Relaxed structures from a DFT study of C6H6 adsorbed on amorphous Al2O3 with 7.2 OH per nm²

They can include metastable forms and reference structures, such as a clean host or a free molecule. Learned potentials proposed many of the starting structures, and made any amorphous part.

A slab (Al36C6H20O61), relaxed in r2SCAN+rVV10 with the first 52 atoms held:
123
Lattice="10.3634 0 0 -0.0736 10.699 0 0 0 30" pbc="T T F"
H 0.559 4.656 6
H 9.607 0.713 6.198
H 5.632 10.403 6.731
O 0.467 5.129 6.828
O 9.748 10.666 6.761
H 9.216 6.821 7.071
O 5.081 10.394 7.52
H 5.85 3.325 7.611
H 1.074 0.032 7.696
O 8.667 6.339 7.703
O 9.895 2.857 7.856
O 7.309 9.059 7.923
O 7.394 1.112 8.008
O 5.21 2.731 8.013
O 2.407 3.369 8.13
Al 9.449 4.684 8.081
Al 1.776 5.05 8.104
O 2.843 6.349 8.106
Al 8.641 10.293 8.097
O 1.708 0.529 8.281
Al 1.059 2.227 8.485
Al 5.694 1.061 8.626
O 7.882 4.029 8.639
O 9.609 8.793 8.656
Al 8.473 2.212 8.85
Al 5.698 9.097 8.78
Al 8.071 7.672 8.858
O 3.776 9.044 9.201
Al 3.864 3.176 9.336
O 0.419 4.942 9.326
O 9.387 0.712 9.424
Al 3.141 7.388 9.432
O 4.031 1.361 9.509
O 6.329 7.542 9.528
Al 2.936 10.63 9.5
O 5.972 10.427 9.972
Al 6.879 4.149 10.114
O 0.801 2.328 10.245
O 5.134 4.168 10.174
Al 10.305 8.272 10.16
O 1.593 7.613 10.329
O 9.011 7.104 10.36
O 7.605 2.534 10.503
O 2.728 4.054 10.619
Al 0.226 0.58 10.739
O 4.096 6.629 10.674
Al 0.954 4.024 10.782
O 1.936 10.629 10.955
O 7.274 5.504 11.122
Al 5.875 6.843 11.183
O 9.971 9.604 11.252
Al 4.009 4.947 11.604
Al 5.882 10.123 11.643
Al 8.892 5.928 11.704
O 10.068 4.556 11.957
Al 8.008 1.818 12.092
Al 1.992 7.282 12.08
O 9.728 1.311 12.204
O 6.368 8.45 12.19
O 4.381 10.538 12.505
O 6.876 0.556 12.581
O 2.475 5.655 12.56
O 5.235 5.974 12.618
O 0.284 7.439 12.674
Al 2.546 10.397 12.687
O 4.49 3.605 12.818
Al 10.094 9.141 12.901
O 2.755 8.527 13.075
O 7.61 3.121 13.18
O 2.3 1.439 13.306
O 8.625 5.934 13.512
O 0.892 10.235 13.52
Al 0.376 1.22 13.719
Al 3.503 2.55 13.807
Al 6.015 3.333 13.816
Al 9.698 4.351 13.831
Al 7.068 8.507 13.868
Al 5.345 0.226 14.047
O 8.817 8.614 13.956
Al 2.253 5.396 14.288
Al 5.143 6.143 14.32
O 0.21 2.888 14.355
O 5.055 1.906 14.496
Al 9.955 7.055 14.457
O 0.556 5.529 14.552
H 1.592 3.339 14.81
O 2.558 3.716 14.79
O 6.495 7.146 14.803
O 6.605 9.977 14.781
O 6.04 4.721 14.935
O 3.499 6.539 14.883
Al 2.859 8.34 14.944
O 3.865 9.998 14.923
O 9.442 0.824 14.956
Al 7.654 5.635 15.1
O 0.995 8.054 15.182
O 8.653 4.168 15.362
Al 8.011 10.67 15.668
Al 9.224 2.507 15.763
O 8.857 6.77 15.947
H 3.892 10.135 15.885
H 0.86 8.316 16.101
O 7.576 1.624 16.202
H 8.554 7.614 16.341
O 3.046 8.53 16.709
H 6.886 1.889 16.821
O 8.369 9.439 16.843
H 2.194 2.214 17.193
O 10.153 2.438 17.226
H 3.073 7.74 17.247
H 3.718 4.161 17.435
C 3.198 2.082 17.585
H 8.912 9.681 17.595
C 4.044 3.175 17.744
H 10.244 3.231 17.753
H 2.907 10.652 17.838
C 3.63 0.813 17.96
C 5.306 3.006 18.306
H 5.957 3.862 18.448
C 4.901 0.636 18.499
C 5.733 1.737 18.692
H 5.162 10.343 18.78
H 6.711 1.608 19.143

A slab (Al36C6H20O61), relaxed in r2SCAN+rVV10 with the first 52 atoms held:
123
Lattice="10.3634 0 0 -0.0736 10.699 0 0 0 30" pbc="T T F"
H 0.559 4.656 6
H 9.607 0.713 6.198
H 5.632 10.403 6.731
O 0.467 5.129 6.828
O 9.748 10.666 6.761
H 9.216 6.821 7.071
O 5.081 10.394 7.52
H 5.85 3.325 7.611
H 1.074 0.032 7.696
O 8.667 6.339 7.703
O 9.895 2.857 7.856
O 7.309 9.059 7.923
O 7.394 1.112 8.008
O 5.21 2.731 8.013
O 2.407 3.369 8.13
Al 9.449 4.684 8.081
Al 1.776 5.05 8.104
O 2.843 6.349 8.106
Al 8.641 10.293 8.097
O 1.708 0.529 8.281
Al 1.059 2.227 8.485
Al 5.694 1.061 8.626
O 7.882 4.029 8.639
O 9.609 8.793 8.656
Al 8.473 2.212 8.85
Al 5.698 9.097 8.78
Al 8.071 7.672 8.858
O 3.776 9.044 9.201
Al 3.864 3.176 9.336
O 0.419 4.942 9.326
O 9.387 0.712 9.424
Al 3.141 7.388 9.432
O 4.031 1.361 9.509
O 6.329 7.542 9.528
Al 2.936 10.63 9.5
O 5.972 10.427 9.972
Al 6.879 4.149 10.114
O 0.801 2.328 10.245
O 5.134 4.168 10.174
Al 10.305 8.272 10.16
O 1.593 7.613 10.329
O 9.011 7.104 10.36
O 7.605 2.534 10.503
O 2.728 4.054 10.619
Al 0.226 0.58 10.739
O 4.096 6.629 10.674
Al 0.954 4.024 10.782
O 1.936 10.629 10.955
O 7.274 5.504 11.122
Al 5.875 6.843 11.183
O 9.971 9.604 11.252
Al 4.009 4.947 11.604
Al 5.892 10.125 11.644
Al 8.891 5.934 11.699
O 10.052 4.548 11.95
Al 8.02 1.818 12.087
Al 1.987 7.271 12.084
O 9.747 1.326 12.213
O 6.372 8.446 12.187
O 4.39 10.526 12.507
O 6.901 0.552 12.57
O 2.472 5.65 12.563
O 5.234 5.97 12.619
O 0.265 7.425 12.666
Al 2.551 10.391 12.691
O 4.515 3.569 12.774
Al 10.088 9.125 12.897
O 2.738 8.529 13.071
O 7.642 3.123 13.186
O 2.31 1.422 13.33
O 8.608 5.929 13.51
O 0.879 10.219 13.53
Al 0.402 1.2 13.714
Al 3.492 2.587 13.836
Al 6.016 3.323 13.786
Al 9.664 4.36 13.805
Al 7.057 8.498 13.867
O 8.809 8.62 13.964
Al 5.322 0.223 14.058
O 0.291 2.914 14.325
Al 2.259 5.353 14.303
Al 5.126 6.131 14.323
O 5.068 1.905 14.495
O 0.541 5.512 14.532
Al 9.955 7.04 14.459
H 1.228 3.25 14.651
O 2.613 3.74 14.789
O 6.484 7.139 14.805
O 6.602 9.979 14.774
O 9.423 0.903 14.943
O 6.046 4.709 14.919
O 3.489 6.555 14.877
Al 2.848 8.326 14.943
O 3.856 9.985 14.924
Al 7.638 5.629 15.093
O 0.98 8.044 15.179
O 8.656 4.144 15.35
Al 8.024 10.656 15.638
Al 9.146 2.504 15.847
O 8.849 6.745 15.944
H 3.865 10.132 15.886
H 0.837 8.337 16.087
O 7.572 1.574 16.283
H 8.558 7.592 16.341
O 3.012 8.54 16.712
O 8.44 9.423 16.793
H 6.851 1.797 16.883
O 10.15 2.466 17.246
H 2.373 2.712 17.158
H 3.017 7.749 17.25
H 2.536 0.275 17.533
C 3.275 2.295 17.587
H 8.885 9.683 17.601
H -0.022 3.278 17.713
C 3.367 0.922 17.79
H 4.279 4.186 17.75
C 4.341 3.119 17.928
C 4.525 0.368 18.328
C 5.487 2.574 18.501
H 4.516 9.994 18.462
C 5.58 1.197 18.7
H 6.307 3.219 18.799
H 6.472 0.773 19.148

A slab (Al36C6H20O61), relaxed in r2SCAN+rVV10 with the first 52 atoms held:
123
Lattice="10.3634 0 0 -0.0736 10.699 0 0 0 30" pbc="T T F"
H 0.559 4.656 6
H 9.607 0.713 6.198
H 5.632 10.403 6.731
O 0.467 5.129 6.828
O 9.748 10.666 6.761
H 9.216 6.821 7.071
O 5.081 10.394 7.52
H 5.85 3.325 7.611
H 1.074 0.032 7.696
O 8.667 6.339 7.703
O 9.895 2.857 7.856
O 7.309 9.059 7.923
O 7.394 1.112 8.008
O 5.21 2.731 8.013
O 2.407 3.369 8.13
Al 9.449 4.684 8.081
Al 1.776 5.05 8.104
O 2.843 6.349 8.106
Al 8.641 10.293 8.097
O 1.708 0.529 8.281
Al 1.059 2.227 8.485
Al 5.694 1.061 8.626
O 7.882 4.029 8.639
O 9.609 8.793 8.656
Al 8.473 2.212 8.85
Al 5.698 9.097 8.78
Al 8.071 7.672 8.858
O 3.776 9.044 9.201
Al 3.864 3.176 9.336
O 0.419 4.942 9.326
O 9.387 0.712 9.424
Al 3.141 7.388 9.432
O 4.031 1.361 9.509
O 6.329 7.542 9.528
Al 2.936 10.63 9.5
O 5.972 10.427 9.972
Al 6.879 4.149 10.114
O 0.801 2.328 10.245
O 5.134 4.168 10.174
Al 10.305 8.272 10.16
O 1.593 7.613 10.329
O 9.011 7.104 10.36
O 7.605 2.534 10.503
O 2.728 4.054 10.619
Al 0.226 0.58 10.739
O 4.096 6.629 10.674
Al 0.954 4.024 10.782
O 1.936 10.629 10.955
O 7.274 5.504 11.122
Al 5.875 6.843 11.183
O 9.971 9.604 11.252
Al 4.009 4.947 11.604
Al 5.883 10.123 11.643
Al 8.893 5.929 11.704
O 10.068 4.557 11.957
Al 8.009 1.818 12.092
Al 1.992 7.282 12.08
O 9.729 1.311 12.205
O 6.368 8.449 12.189
O 4.382 10.538 12.505
O 6.877 0.555 12.581
O 2.474 5.654 12.56
O 5.235 5.973 12.618
O 0.283 7.439 12.673
Al 2.546 10.397 12.689
O 4.489 3.604 12.817
Al 10.095 9.141 12.901
O 2.755 8.527 13.074
O 7.61 3.122 13.178
O 2.3 1.44 13.306
O 8.624 5.934 13.512
O 0.892 10.235 13.52
Al 0.376 1.22 13.721
Al 3.503 2.55 13.808
Al 6.015 3.333 13.815
Al 9.697 4.351 13.832
Al 7.068 8.506 13.867
Al 5.343 0.225 14.048
O 8.817 8.614 13.956
Al 2.252 5.398 14.288
Al 5.141 6.142 14.32
O 0.206 2.888 14.356
O 5.055 1.906 14.497
Al 9.953 7.054 14.457
O 0.555 5.529 14.553
H 1.599 3.341 14.821
O 2.561 3.718 14.791
O 6.495 7.146 14.802
O 6.604 9.976 14.781
O 6.038 4.72 14.935
O 3.498 6.54 14.882
Al 2.858 8.341 14.944
O 3.859 10 14.92
O 9.444 0.822 14.959
Al 7.652 5.636 15.1
O 0.992 8.056 15.179
O 8.65 4.169 15.361
Al 8.011 10.67 15.666
Al 9.222 2.508 15.76
O 8.856 6.77 15.946
H 3.874 10.155 15.881
H 0.852 8.33 16.094
O 7.573 1.624 16.196
H 8.554 7.614 16.341
O 3.041 8.532 16.708
H 6.863 1.891 16.79
O 8.373 9.439 16.842
O 10.147 2.446 17.226
H 3.038 7.741 17.246
H 2.167 2.529 17.255
C 3.14 2.209 17.611
H 8.919 9.681 17.591
H 2.581 0.132 17.653
H 3.986 4.183 17.664
C 3.365 0.856 17.841
H 10.172 3.221 17.786
C 4.152 3.13 17.861
C 4.596 0.418 18.321
C 5.374 2.702 18.373
H 4.69 10.059 18.484
C 5.596 1.346 18.606
H 6.151 3.425 18.6
H 6.545 1.012 19.01

A slab (Al36C6H20O61), relaxed in r2SCAN+rVV10 with the first 52 atoms held:
123
Lattice="10.3634 0 0 -0.0736 10.699 0 0 0 30" pbc="T T F"
H 0.559 4.656 6
H 9.607 0.713 6.198
H 5.632 10.403 6.731
O 0.467 5.129 6.828
O 9.748 10.666 6.761
H 9.216 6.821 7.071
O 5.081 10.394 7.52
H 5.85 3.325 7.611
H 1.074 0.032 7.696
O 8.667 6.339 7.703
O 9.895 2.857 7.856
O 7.309 9.059 7.923
O 7.394 1.112 8.008
O 5.21 2.731 8.013
O 2.407 3.369 8.13
Al 9.449 4.684 8.081
Al 1.776 5.05 8.104
O 2.843 6.349 8.106
Al 8.641 10.293 8.097
O 1.708 0.529 8.281
Al 1.059 2.227 8.485
Al 5.694 1.061 8.626
O 7.882 4.029 8.639
O 9.609 8.793 8.656
Al 8.473 2.212 8.85
Al 5.698 9.097 8.78
Al 8.071 7.672 8.858
O 3.776 9.044 9.201
Al 3.864 3.176 9.336
O 0.419 4.942 9.326
O 9.387 0.712 9.424
Al 3.141 7.388 9.432
O 4.031 1.361 9.509
O 6.329 7.542 9.528
Al 2.936 10.63 9.5
O 5.972 10.427 9.972
Al 6.879 4.149 10.114
O 0.801 2.328 10.245
O 5.134 4.168 10.174
Al 10.305 8.272 10.16
O 1.593 7.613 10.329
O 9.011 7.104 10.36
O 7.605 2.534 10.503
O 2.728 4.054 10.619
Al 0.226 0.58 10.739
O 4.096 6.629 10.674
Al 0.954 4.024 10.782
O 1.936 10.629 10.955
O 7.274 5.504 11.122
Al 5.875 6.843 11.183
O 9.971 9.604 11.252
Al 4.009 4.947 11.604
Al 5.89 10.124 11.645
Al 8.892 5.934 11.698
O 10.052 4.547 11.949
Al 8.019 1.817 12.087
Al 1.988 7.269 12.083
O 9.747 1.325 12.212
O 6.369 8.446 12.189
O 4.39 10.524 12.513
O 6.901 0.55 12.572
O 2.474 5.651 12.565
O 5.233 5.971 12.62
O 0.265 7.42 12.66
Al 2.55 10.392 12.688
O 4.515 3.569 12.774
Al 10.089 9.121 12.896
O 2.736 8.529 13.071
O 7.642 3.122 13.186
O 2.311 1.419 13.334
O 8.606 5.925 13.509
O 0.878 10.219 13.529
Al 0.4 1.199 13.713
Al 3.494 2.587 13.837
Al 6.016 3.323 13.787
Al 9.662 4.356 13.804
Al 7.058 8.498 13.868
O 8.809 8.61 13.955
Al 5.328 0.22 14.063
O 0.294 2.914 14.321
Al 2.258 5.353 14.305
Al 5.125 6.133 14.323
O 5.07 1.904 14.493
O 0.539 5.508 14.53
Al 9.95 7.035 14.453
H 1.228 3.25 14.65
O 2.617 3.741 14.794
O 6.483 7.139 14.807
O 6.611 9.979 14.782
O 9.42 0.906 14.94
O 6.044 4.71 14.919
O 3.488 6.558 14.884
Al 2.841 8.327 14.943
O 3.873 9.971 14.936
Al 7.637 5.627 15.094
O 0.972 8.04 15.168
O 8.655 4.141 15.35
Al 8.031 10.657 15.647
Al 9.148 2.504 15.853
O 8.849 6.742 15.942
H 3.888 10.1 15.9
H 0.839 8.324 16.081
O 7.581 1.572 16.3
H 8.562 7.591 16.338
O 2.963 8.557 16.716
O 8.471 9.424 16.791
H 6.889 1.793 16.937
H 2.383 2.147 17.033
O 10.162 2.461 17.244
H 3.911 4.076 17.231
H 2.991 7.775 17.266
C 3.343 2.03 17.524
H 9.041 9.67 17.521
C 4.194 3.121 17.657
H 0.075 3.275 17.663
H 2.993 10.629 17.924
C 3.72 0.789 18.032
C 5.408 2.983 18.322
H 6.063 3.839 18.442
C 4.946 0.641 18.674
C 5.784 1.743 18.837
H 5.166 10.371 19.06
H 6.728 1.636 19.36

A slab (Al36C6H20O61), relaxed in r2SCAN+rVV10 with the first 52 atoms held:
123
Lattice="10.3634 0 0 -0.0736 10.699 0 0 0 30" pbc="T T F"
H 0.559 4.656 6
H 9.607 0.713 6.198
H 5.632 10.403 6.731
O 0.467 5.129 6.828
O 9.748 10.666 6.761
H 9.216 6.821 7.071
O 5.081 10.394 7.52
H 5.85 3.325 7.611
H 1.074 0.032 7.696
O 8.667 6.339 7.703
O 9.895 2.857 7.856
O 7.309 9.059 7.923
O 7.394 1.112 8.008
O 5.21 2.731 8.013
O 2.407 3.369 8.13
Al 9.449 4.684 8.081
Al 1.776 5.05 8.104
O 2.843 6.349 8.106
Al 8.641 10.293 8.097
O 1.708 0.529 8.281
Al 1.059 2.227 8.485
Al 5.694 1.061 8.626
O 7.882 4.029 8.639
O 9.609 8.793 8.656
Al 8.473 2.212 8.85
Al 5.698 9.097 8.78
Al 8.071 7.672 8.858
O 3.776 9.044 9.201
Al 3.864 3.176 9.336
O 0.419 4.942 9.326
O 9.387 0.712 9.424
Al 3.141 7.388 9.432
O 4.031 1.361 9.509
O 6.329 7.542 9.528
Al 2.936 10.63 9.5
O 5.972 10.427 9.972
Al 6.879 4.149 10.114
O 0.801 2.328 10.245
O 5.134 4.168 10.174
Al 10.305 8.272 10.16
O 1.593 7.613 10.329
O 9.011 7.104 10.36
O 7.605 2.534 10.503
O 2.728 4.054 10.619
Al 0.226 0.58 10.739
O 4.096 6.629 10.674
Al 0.954 4.024 10.782
O 1.936 10.629 10.955
O 7.274 5.504 11.122
Al 5.875 6.843 11.183
O 9.971 9.604 11.252
Al 4.009 4.947 11.604
Al 5.883 10.122 11.642
Al 8.893 5.928 11.705
O 10.067 4.556 11.957
Al 8.008 1.819 12.092
Al 1.991 7.281 12.08
O 9.727 1.31 12.204
O 6.368 8.45 12.191
O 4.382 10.539 12.502
O 6.874 0.557 12.582
O 2.474 5.654 12.559
O 5.235 5.974 12.619
O 0.283 7.439 12.674
Al 2.547 10.398 12.689
O 4.491 3.603 12.815
Al 10.094 9.141 12.901
O 2.755 8.527 13.072
O 7.611 3.122 13.18
O 2.299 1.44 13.302
O 8.624 5.932 13.514
O 0.891 10.235 13.521
Al 0.375 1.22 13.72
Al 3.503 2.549 13.804
Al 6.015 3.335 13.814
Al 9.696 4.35 13.832
Al 7.067 8.508 13.87
Al 5.345 0.229 14.043
O 8.816 8.614 13.956
Al 2.252 5.396 14.286
Al 5.143 6.143 14.321
O 0.207 2.887 14.354
O 5.055 1.909 14.497
Al 9.954 7.054 14.457
O 0.555 5.528 14.553
H 1.597 3.338 14.815
O 2.559 3.716 14.784
O 6.495 7.147 14.804
O 6.602 9.979 14.783
O 6.041 4.721 14.934
O 3.498 6.541 14.881
Al 2.857 8.342 14.94
O 3.849 10.01 14.912
O 9.44 0.822 14.957
Al 7.654 5.634 15.103
O 0.995 8.055 15.181
O 8.654 4.167 15.365
Al 8.009 10.672 15.671
Al 9.231 2.507 15.766
O 8.857 6.769 15.947
H 3.857 10.173 15.87
H 0.857 8.328 16.096
O 7.583 1.625 16.216
H 8.552 7.613 16.341
O 3.049 8.535 16.704
H 6.88 1.898 16.816
O 8.365 9.438 16.845
O 10.176 2.425 17.219
H 3.051 7.744 17.242
H 2.15 1.228 17.403
H 2.618 3.63 17.504
H 8.914 9.678 17.593
C 3.134 1.563 17.717
C 3.393 2.929 17.786
H 10.257 3.203 17.769
H 3.837 10.285 18.036
C 4.12 0.65 18.08
C 4.634 3.384 18.214
H 4.834 4.448 18.27
C 5.362 1.105 18.516
C 5.619 2.473 18.587
H 6.127 0.393 18.808
H 6.58 2.827 18.945

A slab (Al36C6H20O61), relaxed in r2SCAN+rVV10 with the first 52 atoms held:
123
Lattice="10.3634 0 0 -0.0736 10.699 0 0 0 30" pbc="T T F"
H 0.559 4.656 6
H 9.607 0.713 6.198
H 5.632 10.403 6.731
O 0.467 5.129 6.828
O 9.748 10.666 6.761
H 9.216 6.821 7.071
O 5.081 10.394 7.52
H 5.85 3.325 7.611
H 1.074 0.032 7.696
O 8.667 6.339 7.703
O 9.895 2.857 7.856
O 7.309 9.059 7.923
O 7.394 1.112 8.008
O 5.21 2.731 8.013
O 2.407 3.369 8.13
Al 9.449 4.684 8.081
Al 1.776 5.05 8.104
O 2.843 6.349 8.106
Al 8.641 10.293 8.097
O 1.708 0.529 8.281
Al 1.059 2.227 8.485
Al 5.694 1.061 8.626
O 7.882 4.029 8.639
O 9.609 8.793 8.656
Al 8.473 2.212 8.85
Al 5.698 9.097 8.78
Al 8.071 7.672 8.858
O 3.776 9.044 9.201
Al 3.864 3.176 9.336
O 0.419 4.942 9.326
O 9.387 0.712 9.424
Al 3.141 7.388 9.432
O 4.031 1.361 9.509
O 6.329 7.542 9.528
Al 2.936 10.63 9.5
O 5.972 10.427 9.972
Al 6.879 4.149 10.114
O 0.801 2.328 10.245
O 5.134 4.168 10.174
Al 10.305 8.272 10.16
O 1.593 7.613 10.329
O 9.011 7.104 10.36
O 7.605 2.534 10.503
O 2.728 4.054 10.619
Al 0.226 0.58 10.739
O 4.096 6.629 10.674
Al 0.954 4.024 10.782
O 1.936 10.629 10.955
O 7.274 5.504 11.122
Al 5.875 6.843 11.183
O 9.971 9.604 11.252
Al 4.009 4.947 11.604
Al 5.891 10.12 11.641
Al 8.89 5.938 11.706
O 10.051 4.548 11.952
Al 8.022 1.815 12.085
Al 1.987 7.265 12.081
O 9.748 1.324 12.215
O 6.375 8.448 12.192
O 4.39 10.531 12.498
O 6.89 0.556 12.575
O 2.472 5.644 12.562
O 5.229 5.975 12.622
O 0.262 7.417 12.656
Al 2.554 10.394 12.688
O 4.516 3.561 12.763
Al 10.096 9.12 12.897
O 2.732 8.532 13.062
O 7.651 3.12 13.182
O 2.313 1.424 13.332
O 8.605 5.929 13.52
O 0.881 10.221 13.533
Al 0.404 1.202 13.716
Al 3.499 2.588 13.836
Al 6.021 3.332 13.767
Al 9.656 4.361 13.806
Al 7.063 8.498 13.873
Al 5.347 0.232 14.038
O 8.815 8.622 13.963
O 0.298 2.917 14.336
Al 2.265 5.35 14.303
Al 5.128 6.136 14.33
O 5.08 1.91 14.499
O 0.548 5.511 14.532
Al 9.952 7.031 14.454
H 1.236 3.252 14.654
O 2.627 3.738 14.803
O 6.485 7.145 14.815
O 6.619 9.988 14.782
O 9.429 0.91 14.948
O 6.051 4.707 14.89
O 3.482 6.571 14.866
Al 2.842 8.333 14.935
O 3.886 9.986 14.904
Al 7.63 5.624 15.137
O 0.971 8.047 15.173
O 8.659 4.141 15.35
Al 8.041 10.659 15.645
Al 9.169 2.515 15.863
O 8.865 6.75 15.944
H 3.875 10.09 15.871
H 0.743 8.518 15.983
O 7.61 1.57 16.333
H 8.581 7.6 16.34
O 3.032 8.625 16.688
H 6.849 1.911 16.809
O 8.493 9.426 16.787
O 10.122 2.503 17.295
H 2.776 7.958 17.323
H 3.325 5.474 17.45
H 0.305 3.259 17.505
H 5.197 7.089 17.562
H 8.936 9.696 17.593
C 4.316 5.135 17.727
C 5.371 6.04 17.782
H 3.703 3.093 17.971
C 4.529 3.793 18.013
C 6.651 5.593 18.108
H 7.473 6.297 18.168
C 5.804 3.353 18.357
C 6.871 4.247 18.39
H 5.959 2.314 18.634
H 7.866 3.897 18.64
